Relaxed structures: F-43m ScNiBi(110) on R-3c LaAlO3(10-14)

3 cells of ScNiBi(110) on 2 of LaAlO3(10-14), with [1-1-2] along [20-2-1]; the film is strained by −0.3% and −0.4% in the plane and +0.3% along its normal. The learned potential PET-MAD placed the film on the substrate, for up to three pairs of terminations. DFT then relaxed up to 6 Å on each side of the interface, with the rest of the substrate held and the rest of the film rigid, and the same atoms of each slab alone.

The interface (28 Al, 33 Bi, 28 La, 33 Ni, 84 O and 33 Sc atoms), relaxed in r2SCAN+rVV10:
239
Lattice="0 7.5583 0 -10.6992 0 0 0 0 56" pbc="T T F"
O -6.368 3.742 7.006
O -1.018 3.742 7.006
O -6.383 7.544 7.049
O -1.034 7.544 7.049
O -8.215 1.871 7.913
O -2.865 1.871 7.913
La -5.407 1.87 8.007
La -0.058 1.87 8.007
O -8.096 5.635 7.973
La -5.431 5.641 7.971
O -2.747 5.635 7.973
La -0.081 5.641 7.971
Al -7.858 3.738 8.096
Al -2.508 3.738 8.096
Al -7.878 7.549 8.118
Al -2.529 7.549 8.118
O -9.45 7.492 9.195
O -4.1 7.492 9.195
O -9.392 3.794 9.271
O -4.043 3.794 9.271
O -6.765 3.668 9.522
O -1.415 3.668 9.522
O -6.826 0.053 9.589
O -1.476 0.053 9.589
O -10.573 1.863 10.731
O -5.223 1.863 10.731
Al -5.355 3.751 10.712
Al -0.006 3.751 10.712
La -8.053 5.626 10.71
O -5.439 5.645 10.693
La -2.703 5.626 10.71
O -0.089 5.645 10.693
Al -10.692 7.535 10.711
Al -5.343 7.535 10.711
La -8.053 1.879 10.757
La -2.703 1.879 10.757
O -9.265 7.44 11.953
O -3.915 7.44 11.953
O -6.688 3.67 12.066
O -1.338 3.67 12.066
O -9.368 3.849 12.056
O -4.018 3.849 12.056
O -6.576 0.06 12.174
O -1.226 0.06 12.174
O -8.175 1.868 13.387
La -5.35 1.868 13.387
O -2.825 1.868 13.387
La 0 1.868 13.387
Al -8.024 3.758 13.387
Al -2.675 3.758 13.387
O -7.874 5.647 13.387
La -5.35 5.647 13.387
O -2.524 5.647 13.387
La 0 5.647 13.387
Al -8.024 7.537 13.387
Al -2.675 7.537 13.387
O -6.612 3.655 14.647
O -1.262 3.655 14.647
O -9.437 7.434 14.647
O -4.087 7.434 14.647
O -6.762 0.089 14.797
O -1.413 0.089 14.797
O -9.287 3.868 14.797
O -3.937 3.868 14.797
O -10.549 1.875 16.057
La -8.024 1.875 16.057
O -5.199 1.875 16.057
La -2.675 1.875 16.057
Al -5.35 3.765 16.057
Al 0 3.765 16.057
La -8.024 5.654 16.057
O -5.5 5.654 16.057
La -2.675 5.654 16.057
O -0.15 5.654 16.057
Al -5.35 7.544 16.057
Al 0 7.544 16.057
O -6.762 3.662 17.317
O -1.413 3.662 17.317
O -9.287 7.441 17.317
O -3.937 7.441 17.317
O -6.612 0.096 17.467
O -1.262 0.096 17.467
O -9.437 3.875 17.467
O -4.087 3.875 17.467
O -8.175 1.882 18.726
La -5.35 1.882 18.726
O -2.825 1.882 18.726
La 0 1.882 18.726
Al -8.024 3.772 18.726
Al -2.675 3.772 18.726
O -7.874 5.662 18.726
La -5.35 5.662 18.726
O -2.524 5.662 18.726
La 0 5.662 18.726
Al -8.024 7.551 18.726
Al -2.675 7.551 18.726
O -6.586 3.688 19.936
O -1.281 3.692 20.03
O -9.459 7.46 19.957
O -4.069 7.482 20.014
O -3.935 3.85 20.117
O -6.777 0.079 20.169
O -1.418 0.078 20.15
O -9.269 3.863 20.177
Al -5.353 3.78 21.349
Al -10.688 0.001 21.382
Al -5.338 0.003 21.439
O -10.601 1.897 21.383
La -8.022 1.885 21.386
O -5.26 1.878 21.405
La -2.692 1.889 21.413
Al -0.002 3.768 21.434
La -8.002 5.68 21.395
O -5.419 5.681 21.357
La -2.677 5.683 21.386
O -0.107 5.65 21.415
O -6.789 3.749 22.534
O -9.264 7.514 22.593
O -4.093 3.841 22.732
O -3.909 7.531 22.726
O -1.193 0.068 22.829
O -1.378 3.695 22.793
O -9.483 3.806 22.933
O -6.553 7.551 22.911
O -8.027 1.875 23.893
Al -2.555 0.011 24.049
Al -7.932 3.781 23.992
Al -2.778 3.821 23.993
O -8.029 5.648 23.951
O -2.609 5.693 23.973
Al -8.065 7.527 24.028
La -10.634 1.848 24.099
O -2.777 1.898 24.065
La -5.428 1.999 24.12
La -5.298 5.635 24.064
La -10.641 5.687 24.065
O -6.518 3.878 25.121
O -9.444 7.441 25.247
O -3.893 3.631 25.406
O -1.497 0.365 25.532
Sc -2.888 2.041 26.373
Ni -7.743 7.504 26.709
Bi -5.058 7.43 26.786
Sc -10.666 0.014 26.927
Bi -8.739 2.549 26.916
Sc -6.84 4.851 26.928
Ni -4.169 4.941 26.948
Bi -1.493 4.983 26.967
Ni -0.601 2.561 27.123
Ni -4.237 1.122 28.994
Sc -6.907 1.195 28.989
Bi -5.048 3.64 29.038
Bi -8.652 6.264 29.005
Bi -1.609 1.195 29.142
Ni -7.754 3.724 29.118
Sc -3.332 6.174 29.076
Sc -10.431 3.743 29.204
Ni -0.618 6.253 29.176
Sc -6.885 4.96 31.248
Ni -7.775 7.478 31.243
Bi -5.115 7.48 31.239
Bi -8.654 2.433 31.281
Sc -3.354 2.429 31.274
Ni -0.658 2.439 31.303
Ni -4.228 4.943 31.266
Bi -1.556 4.962 31.306
Sc -10.441 7.476 31.278
Sc -6.893 1.175 33.461
Ni -4.217 1.174 33.461
Bi -1.541 1.178 33.461
Sc -10.459 3.694 33.461
Ni -7.784 3.693 33.461
Bi -5.108 3.698 33.461
Bi -8.674 6.217 33.461
Sc -3.326 6.213 33.461
Ni -0.651 6.213 33.461
Bi -8.674 2.438 35.659
Sc -3.326 2.434 35.659
Ni -0.651 2.433 35.659
Sc -6.893 4.954 35.659
Ni -4.217 4.953 35.659
Bi -1.541 4.957 35.659
Sc -10.459 7.473 35.659
Ni -7.784 7.472 35.659
Bi -5.108 7.477 35.659
Sc -6.893 1.175 37.856
Ni -4.217 1.174 37.856
Bi -1.541 1.178 37.857
Sc -10.459 3.694 37.856
Ni -7.784 3.693 37.856
Bi -5.108 3.698 37.857
Bi -8.674 6.217 37.857
Sc -3.326 6.213 37.856
Ni -0.651 6.213 37.856
Bi -8.674 2.438 40.055
Sc -3.326 2.434 40.054
Ni -0.651 2.433 40.054
Sc -6.893 4.954 40.054
Ni -4.217 4.953 40.054
Bi -1.541 4.957 40.055
Sc -10.459 7.473 40.054
Ni -7.784 7.472 40.054
Bi -5.108 7.477 40.055
Sc -6.893 1.175 42.252
Ni -4.217 1.174 42.252
Bi -1.541 1.178 42.253
Sc -10.459 3.694 42.252
Ni -7.784 3.693 42.252
Bi -5.108 3.698 42.253
Bi -8.674 6.217 42.253
Sc -3.326 6.213 42.252
Ni -0.651 6.213 42.252
Bi -8.673 2.44 44.442
Sc -3.325 2.436 44.428
Ni -0.646 2.437 44.423
Sc -6.892 4.955 44.428
Ni -4.212 4.956 44.423
Bi -1.54 4.959 44.442
Sc -10.458 7.475 44.428
Ni -7.779 7.475 44.423
Bi -5.106 7.479 44.442
Ni -4.221 1.169 46.636
Bi -1.554 1.167 46.596
Ni -7.788 3.688 46.636
Bi -5.121 3.686 46.596
Bi -8.687 6.206 46.596
Ni -0.655 6.207 46.636
Sc -6.893 1.172 46.679
Sc -10.459 3.691 46.679
Sc -3.327 6.211 46.679
Ni -0.594 2.512 48.631
Ni -4.16 5.031 48.631
Ni -7.727 7.551 48.631
Sc -10.401 0.006 48.701
Sc -3.269 2.526 48.701
Sc -6.835 5.045 48.701
Bi -8.634 2.492 49.011
Bi -1.501 5.011 49.011
Bi -5.067 7.531 49.011

The strained slab of F-43m ScNiBi(110) alone (33 Bi, 33 Ni and 33 Sc atoms), relaxed in r2SCAN+rVV10:
99
Lattice="0 7.5583 0 -10.6992 0 0 0 0 35.84" pbc="T T F"
Bi -4.986 0.034 6.746
Bi -8.553 2.554 6.746
Bi -1.42 5.073 6.746
Sc -10.327 0.042 7.097
Sc -3.193 2.561 7.097
Sc -6.76 5.081 7.097
Ni -7.681 0.004 7.152
Ni -0.548 2.523 7.152
Ni -4.114 5.043 7.152
Sc -6.846 1.181 9.101
Ni -4.143 1.215 9.141
Sc -10.412 3.7 9.101
Ni -7.71 3.735 9.141
Sc -3.28 6.219 9.101
Ni -0.577 6.254 9.141
Bi -1.504 1.169 9.178
Bi -5.071 3.688 9.178
Bi -8.637 6.208 9.178
Ni -0.6 2.443 11.348
Bi -8.62 2.454 11.322
Sc -3.269 2.453 11.347
Sc -6.836 4.972 11.347
Ni -4.167 4.963 11.348
Bi -1.487 4.974 11.322
Sc -10.402 7.491 11.347
Ni -7.733 7.482 11.348
Bi -5.053 7.493 11.322
Sc -6.843 1.181 13.525
Ni -4.168 1.18 13.525
Bi -1.492 1.185 13.525
Sc -10.41 3.701 13.525
Ni -7.734 3.7 13.525
Bi -5.058 3.704 13.525
Bi -8.625 6.224 13.525
Sc -3.277 6.22 13.525
Ni -0.602 6.219 13.525
Bi -8.625 2.444 15.723
Sc -3.277 2.441 15.723
Ni -0.602 2.44 15.723
Sc -6.843 4.96 15.723
Ni -4.168 4.959 15.723
Bi -1.492 4.964 15.723
Sc -10.41 7.48 15.723
Ni -7.734 7.479 15.723
Bi -5.058 7.483 15.723
Sc -6.843 1.181 17.921
Ni -4.168 1.18 17.921
Bi -1.492 1.185 17.921
Sc -10.41 3.701 17.921
Ni -7.734 3.7 17.921
Bi -5.058 3.704 17.921
Bi -8.625 6.224 17.921
Sc -3.277 6.22 17.921
Ni -0.602 6.219 17.921
Bi -8.625 2.444 20.119
Sc -3.277 2.441 20.119
Ni -0.602 2.44 20.119
Sc -6.843 4.96 20.119
Ni -4.168 4.959 20.119
Bi -1.492 4.964 20.119
Sc -10.41 7.48 20.119
Ni -7.734 7.479 20.119
Bi -5.058 7.483 20.119
Sc -6.843 1.181 22.316
Ni -4.168 1.18 22.316
Bi -1.492 1.185 22.317
Sc -10.41 3.701 22.316
Ni -7.734 3.7 22.316
Bi -5.058 3.704 22.317
Bi -8.625 6.224 22.317
Sc -3.277 6.22 22.316
Ni -0.602 6.219 22.316
Bi -8.624 2.446 24.506
Sc -3.276 2.442 24.492
Ni -0.597 2.443 24.487
Sc -6.843 4.962 24.492
Ni -4.163 4.962 24.487
Bi -1.491 4.966 24.506
Sc -10.409 7.481 24.492
Ni -7.729 7.482 24.487
Bi -5.057 7.485 24.506
Sc -6.844 1.178 26.743
Ni -4.172 1.175 26.7
Bi -1.505 1.173 26.661
Sc -10.41 3.698 26.743
Ni -7.739 3.694 26.7
Bi -5.072 3.692 26.661
Bi -8.638 6.212 26.661
Sc -3.277 6.217 26.743
Ni -0.606 6.214 26.7
Ni -0.545 2.518 28.695
Ni -4.111 5.038 28.695
Ni -7.678 7.557 28.695
Sc -10.352 0.013 28.765
Sc -3.219 2.532 28.765
Sc -6.786 5.051 28.765
Bi -8.585 2.498 29.075
Bi -1.452 5.018 29.075
Bi -5.018 7.537 29.075

The interface (28 Al, 33 Bi, 28 La, 33 Ni, 84 O and 33 Sc atoms), relaxed in r2SCAN+rVV10:
239
Lattice="0 7.5583 0 -10.6992 0 0 0 0 56" pbc="T T F"
O -9.023 3.75 6.918
O -3.673 3.75 6.918
O -7.03 7.53 6.92
O -1.681 7.53 6.92
O -10.662 1.844 7.891
La -8.033 1.843 7.868
O -5.313 1.844 7.891
La -2.683 1.843 7.868
La -8.016 5.625 7.867
O -5.384 5.625 7.889
La -2.667 5.625 7.867
O -0.035 5.625 7.889
Al -10.488 3.741 8.009
Al -5.138 3.741 8.009
Al -5.562 7.52 8.01
Al -0.212 7.52 8.01
O -6.793 3.704 9.018
O -1.443 3.704 9.018
O -9.258 7.483 9.023
O -3.909 7.483 9.023
O -6.54 0.001 9.519
O -1.19 0.001 9.519
O -9.511 3.781 9.518
O -4.161 3.781 9.518
La -10.692 1.851 10.623
O -8.101 1.855 10.596
La -5.343 1.851 10.623
O -2.752 1.855 10.596
Al -8.023 3.744 10.601
Al -2.673 3.744 10.601
O -7.946 5.633 10.596
La -5.358 5.63 10.623
O -2.597 5.633 10.596
La -0.008 5.63 10.623
Al -8.027 7.523 10.602
Al -2.677 7.523 10.602
O -6.571 3.674 11.815
O -1.222 3.674 11.815
O -9.477 7.453 11.816
O -4.128 7.453 11.816
O -6.819 0.045 12.083
O -1.47 0.045 12.083
O -9.23 3.824 12.083
O -3.88 3.824 12.083
O -10.549 1.861 13.277
La -8.024 1.861 13.277
O -5.199 1.861 13.277
La -2.675 1.861 13.277
Al -5.35 3.75 13.277
Al 0 3.75 13.277
La -8.024 5.64 13.277
O -5.5 5.64 13.277
La -2.675 5.64 13.277
O -0.15 5.64 13.277
Al -5.35 7.53 13.277
Al 0 7.53 13.277
O -6.762 3.647 14.537
O -1.413 3.647 14.537
O -9.287 7.427 14.537
O -3.937 7.427 14.537
O -6.612 0.081 14.687
O -1.262 0.081 14.687
O -9.437 3.861 14.687
O -4.087 3.861 14.687
O -8.175 1.868 15.947
La -5.35 1.868 15.947
O -2.825 1.868 15.947
La 0 1.868 15.947
Al -8.024 3.758 15.947
Al -2.675 3.758 15.947
O -7.874 5.647 15.947
La -5.35 5.647 15.947
O -2.524 5.647 15.947
La 0 5.647 15.947
Al -8.024 7.537 15.947
Al -2.675 7.537 15.947
O -6.612 3.655 17.206
O -1.262 3.655 17.206
O -9.437 7.434 17.206
O -4.087 7.434 17.206
O -6.762 0.089 17.356
O -1.413 0.089 17.356
O -9.287 3.868 17.356
O -3.937 3.868 17.356
O -10.549 1.875 18.616
La -8.024 1.875 18.616
O -5.199 1.875 18.616
La -2.675 1.875 18.616
Al -5.35 3.765 18.616
Al 0 3.765 18.616
La -8.024 5.654 18.616
O -5.5 5.654 18.616
La -2.675 5.654 18.616
O -0.15 5.654 18.616
Al -5.35 7.544 18.616
Al 0 7.544 18.616
O -1.477 3.659 19.78
O -9.225 7.502 19.813
O -6.753 3.666 19.92
O -3.926 7.473 19.871
O -6.565 0.082 20.093
O -1.242 0.092 20.066
O -9.448 3.814 20.05
O -4.134 3.842 20.093
La -10.665 1.891 21.213
La -10.697 5.665 21.245
O -7.919 5.659 21.218
O -2.58 5.657 21.222
La -5.362 1.88 21.318
O -2.838 1.884 21.341
Al -2.673 3.796 21.25
La -5.369 5.662 21.318
Al -8.001 7.523 21.303
Al -2.699 7.521 21.319
O -8.029 1.888 21.375
Al -8.009 3.801 21.354
O -1.196 3.735 22.292
O -9.475 7.493 22.377
O -4.133 7.373 22.54
O -6.608 3.861 22.709
O -1.486 0.018 22.808
O -9.256 3.867 22.757
O -3.917 3.945 22.927
O -6.776 7.452 22.907
O -10.644 1.911 23.719
Al -0.125 3.774 23.741
Al -10.627 0.023 23.767
O -0.052 5.671 23.786
O -5.288 1.856 23.872
La -2.603 1.96 23.93
Al -5.168 0.013 24.024
La -8.092 1.847 23.983
Al -5.389 3.731 24.078
La -2.572 5.633 24.146
La -8.169 5.704 24.191
O -5.406 5.724 24.505
O -1.506 3.696 24.845
O -9.362 0.064 24.98
O -3.604 0.044 25.235
O -8.291 3.706 25.453
Ni -6.612 3.427 26.487
Sc -5.543 5.714 26.693
Ni -10.132 0.628 26.769
Bi -3.958 3.142 26.831
Sc -2.421 0.418 26.959
Bi -7.328 0.604 26.993
Bi -0.393 5.638 27.027
Sc -9.332 3.164 27.064
Ni -3.061 5.556 27.296
Bi -0.446 1.83 29.029
Ni -3.109 1.866 29.14
Sc -5.76 1.961 29.114
Bi -7.481 4.446 29.066
Sc -9.307 6.927 29.117
Ni -10.19 4.357 29.232
Sc -2.172 4.392 29.219
Ni -6.632 6.947 29.192
Bi -4.045 6.939 29.24
Ni -10.229 0.643 31.296
Bi -7.544 0.637 31.325
Sc -2.181 0.641 31.32
Sc -9.327 3.143 31.308
Bi -3.982 3.148 31.339
Ni -6.655 3.161 31.314
Sc -5.782 5.665 31.355
Ni -3.079 5.673 31.368
Bi -0.395 5.675 31.353
Sc -5.765 1.898 33.521
Ni -3.09 1.898 33.521
Bi -0.414 1.894 33.521
Ni -10.223 4.418 33.521
Bi -7.547 4.413 33.521
Sc -2.199 4.417 33.521
Sc -9.332 6.936 33.521
Ni -6.656 6.937 33.521
Bi -3.98 6.933 33.521
Ni -10.223 0.639 35.719
Bi -7.547 0.634 35.719
Sc -2.199 0.638 35.719
Sc -9.332 3.157 35.719
Ni -6.656 3.158 35.719
Bi -3.98 3.154 35.719
Sc -5.765 5.677 35.719
Ni -3.09 5.677 35.719
Bi -0.414 5.673 35.719
Sc -5.765 1.898 37.917
Ni -3.09 1.898 37.917
Bi -0.414 1.894 37.917
Ni -10.223 4.418 37.917
Bi -7.547 4.413 37.917
Sc -2.199 4.417 37.917
Sc -9.332 6.936 37.917
Ni -6.656 6.937 37.917
Bi -3.98 6.933 37.917
Ni -10.223 0.639 40.114
Bi -7.547 0.634 40.115
Sc -2.199 0.638 40.114
Sc -9.332 3.157 40.114
Ni -6.656 3.158 40.114
Bi -3.98 3.154 40.115
Sc -5.765 5.677 40.114
Ni -3.09 5.677 40.114
Bi -0.414 5.673 40.115
Sc -5.765 1.898 42.312
Ni -3.09 1.898 42.312
Bi -0.414 1.894 42.313
Ni -10.223 4.418 42.312
Bi -7.547 4.413 42.313
Sc -2.199 4.417 42.312
Sc -9.332 6.936 42.312
Ni -6.656 6.937 42.312
Bi -3.98 6.933 42.313
Ni -10.218 0.636 44.483
Bi -7.546 0.632 44.502
Sc -2.198 0.636 44.488
Sc -9.331 3.156 44.488
Ni -6.651 3.155 44.483
Bi -3.979 3.152 44.502
Sc -5.764 5.675 44.488
Ni -3.085 5.674 44.483
Bi -0.413 5.671 44.502
Sc -5.766 1.901 46.739
Ni -3.094 1.904 46.696
Bi -0.427 1.906 46.656
Ni -10.227 4.423 46.696
Bi -7.56 4.425 46.656
Sc -2.199 4.42 46.739
Sc -9.332 6.939 46.739
Ni -6.661 6.942 46.696
Bi -3.993 6.944 46.656
Ni -10.166 0.561 48.691
Ni -6.599 3.08 48.691
Ni -3.033 5.599 48.691
Sc -2.141 0.547 48.761
Sc -9.274 3.066 48.761
Sc -5.708 5.585 48.761
Bi -7.507 0.58 49.071
Bi -3.94 3.1 49.071
Bi -0.374 5.619 49.071

The interface (28 Al, 33 Bi, 28 La, 33 Ni, 84 O and 33 Sc atoms), relaxed in r2SCAN+rVV10:
239
Lattice="0 7.5583 0 -10.6992 0 0 0 0 56" pbc="T T F"
O -7.047 3.746 6.913
O -1.698 3.746 6.913
O -9.006 7.523 6.91
O -3.656 7.523 6.91
O -10.644 1.879 7.874
La -8.034 1.887 7.877
O -5.295 1.879 7.874
La -2.684 1.887 7.877
La -8.015 5.663 7.877
O -5.403 5.656 7.875
La -2.665 5.663 7.877
O -0.053 5.656 7.875
Al -5.57 3.759 7.998
Al -0.221 3.759 7.998
Al -10.479 7.539 7.997
Al -5.129 7.539 7.997
O -6.769 0.034 9.055
O -1.42 0.034 9.055
O -9.282 3.813 9.06
O -3.932 3.813 9.06
O -6.559 3.696 9.487
O -1.21 3.696 9.487
O -9.491 7.476 9.486
O -4.142 7.476 9.486
La -10.697 1.863 10.626
O -8.128 1.865 10.604
La -5.348 1.863 10.626
O -2.779 1.865 10.604
Al -8.01 3.753 10.609
Al -2.66 3.753 10.609
O -7.919 5.645 10.602
La -5.352 5.641 10.627
O -2.57 5.645 10.602
La -0.003 5.641 10.627
Al -8.039 7.532 10.609
Al -2.69 7.532 10.609
O -6.644 0.058 11.899
O -1.294 0.058 11.899
O -9.403 3.838 11.901
O -4.054 3.838 11.901
O -6.74 3.661 12.009
O -1.391 3.661 12.009
O -9.307 7.439 12.011
O -3.958 7.439 12.011
O -10.549 1.861 13.284
La -8.024 1.861 13.284
O -5.199 1.861 13.284
La -2.675 1.861 13.284
Al -5.35 3.75 13.284
Al 0 3.75 13.284
La -8.024 5.64 13.284
O -5.5 5.64 13.284
La -2.675 5.64 13.284
O -0.15 5.64 13.284
Al -5.35 7.53 13.284
Al 0 7.53 13.284
O -6.762 3.647 14.544
O -1.413 3.647 14.544
O -9.287 7.427 14.544
O -3.937 7.427 14.544
O -6.612 0.081 14.694
O -1.262 0.081 14.694
O -9.437 3.861 14.694
O -4.087 3.861 14.694
O -8.175 1.868 15.954
La -5.35 1.868 15.954
O -2.825 1.868 15.954
La 0 1.868 15.954
Al -8.024 3.758 15.954
Al -2.675 3.758 15.954
O -7.874 5.647 15.954
La -5.35 5.647 15.954
O -2.524 5.647 15.954
La 0 5.647 15.954
Al -8.024 7.537 15.954
Al -2.675 7.537 15.954
O -6.612 3.655 17.214
O -1.262 3.655 17.214
O -9.437 7.434 17.214
O -4.087 7.434 17.214
O -6.762 0.089 17.364
O -1.413 0.089 17.364
O -9.287 3.868 17.364
O -3.937 3.868 17.364
O -10.549 1.875 18.623
La -8.024 1.875 18.623
O -5.199 1.875 18.623
La -2.675 1.875 18.623
Al -5.35 3.765 18.623
Al 0 3.765 18.623
La -8.024 5.654 18.623
O -5.5 5.654 18.623
La -2.675 5.654 18.623
O -0.15 5.654 18.623
Al -5.35 7.544 18.623
Al 0 7.544 18.623
O -1.374 0.034 19.887
O -9.315 3.886 19.908
O -6.654 0.054 20.03
O -6.654 3.69 20.006
O -1.326 3.717 19.993
O -4.02 3.884 19.969
O -9.352 7.434 19.959
O -4.04 7.434 19.999
O -8.114 1.87 21.231
O -2.795 1.868 21.191
La -10.698 5.667 21.223
Al -2.664 0.016 21.253
La -10.687 1.871 21.261
La -5.368 1.872 21.34
Al -8.025 3.737 21.304
Al -2.721 3.73 21.33
La -5.348 5.627 21.311
Al -7.998 0.01 21.359
O -7.862 5.656 21.371
O -2.666 5.657 21.371
O -1.263 0.073 22.376
O -9.454 3.789 22.431
O -4.116 3.658 22.583
O -9.319 7.52 22.688
O -6.675 0.168 22.781
O -1.468 3.675 22.781
O -3.974 0.102 22.913
O -6.755 3.588 22.857
O -0.061 5.662 23.717
O -10.661 1.862 23.815
Al -10.635 3.783 23.785
Al -0.134 7.537 23.769
O -5.394 5.619 23.885
La -2.6 5.722 23.937
Al -5.172 3.787 24.039
La -8.099 5.601 23.97
Al -5.428 7.496 24.099
La -2.588 1.814 24.167
La -8.175 1.911 24.194
O -5.37 1.954 24.533
O -1.498 7.467 24.906
O -9.389 3.873 25.013
O -3.593 3.844 25.243
O -8.409 7.458 25.419
Ni -6.705 7.217 26.48
Sc -5.597 1.941 26.707
Ni -10.176 4.422 26.797
Bi -4.022 6.931 26.819
Bi -0.453 1.887 27.049
Sc -2.453 4.203 26.977
Bi -7.375 4.395 27.005
Sc -9.421 6.95 27.054
Ni -3.123 1.783 27.308
Bi -0.502 5.624 29.046
Bi -7.547 0.677 29.06
Sc -9.361 3.164 29.131
Ni -3.167 5.661 29.143
Sc -5.816 5.755 29.123
Ni -10.251 0.59 29.241
Sc -2.232 0.626 29.226
Ni -6.689 3.179 29.204
Bi -4.103 3.175 29.248
Ni -10.286 4.436 31.307
Bi -7.601 4.431 31.334
Sc -2.239 4.433 31.328
Sc -9.383 6.937 31.316
Bi -4.04 6.941 31.346
Ni -6.713 6.954 31.318
Sc -5.841 1.897 31.36
Ni -3.137 1.907 31.376
Bi -0.453 1.91 31.361
Bi -7.604 0.648 33.529
Ni -10.28 0.652 33.528
Sc -2.256 0.652 33.528
Sc -9.389 3.171 33.528
Ni -6.713 3.172 33.528
Bi -4.037 3.167 33.529
Sc -5.822 5.69 33.528
Ni -3.147 5.691 33.528
Bi -0.471 5.687 33.529
Sc -5.822 1.911 35.726
Ni -3.147 1.912 35.726
Bi -0.471 1.908 35.726
Ni -10.28 4.431 35.726
Bi -7.604 4.427 35.726
Sc -2.256 4.431 35.726
Bi -4.037 6.946 35.726
Sc -9.389 6.95 35.726
Ni -6.713 6.951 35.726
Bi -7.604 0.648 37.924
Ni -10.28 0.652 37.924
Sc -2.256 0.652 37.924
Sc -9.389 3.171 37.924
Ni -6.713 3.172 37.924
Bi -4.037 3.167 37.924
Sc -5.822 5.69 37.924
Ni -3.147 5.691 37.924
Bi -0.471 5.687 37.924
Sc -5.822 1.911 40.122
Ni -3.147 1.912 40.122
Bi -0.471 1.908 40.122
Ni -10.28 4.431 40.122
Bi -7.604 4.427 40.122
Sc -2.256 4.431 40.122
Bi -4.037 6.946 40.122
Sc -9.389 6.95 40.122
Ni -6.713 6.951 40.122
Bi -7.604 0.648 42.32
Ni -10.28 0.652 42.319
Sc -2.256 0.652 42.319
Sc -9.389 3.171 42.319
Ni -6.713 3.172 42.319
Bi -4.037 3.167 42.32
Sc -5.822 5.69 42.319
Ni -3.147 5.691 42.319
Bi -0.471 5.687 42.32
Sc -5.821 1.91 44.495
Ni -3.142 1.909 44.49
Bi -0.47 1.906 44.51
Ni -10.275 4.428 44.49
Bi -7.603 4.425 44.51
Sc -2.255 4.429 44.495
Sc -9.388 6.949 44.495
Ni -6.708 6.948 44.49
Bi -4.036 6.945 44.51
Ni -10.284 0.658 46.703
Bi -7.617 0.659 46.664
Sc -2.256 0.654 46.746
Sc -9.389 3.174 46.746
Ni -6.718 3.177 46.703
Bi -4.051 3.179 46.664
Sc -5.823 5.693 46.746
Ni -3.151 5.696 46.703
Bi -0.484 5.698 46.664
Ni -3.09 1.834 48.699
Ni -10.223 4.353 48.699
Ni -6.656 6.873 48.699
Sc -5.765 1.82 48.768
Sc -2.198 4.339 48.768
Sc -9.331 6.859 48.768
Bi -0.431 1.854 49.078
Bi -7.564 4.373 49.078
Bi -3.997 6.892 49.078
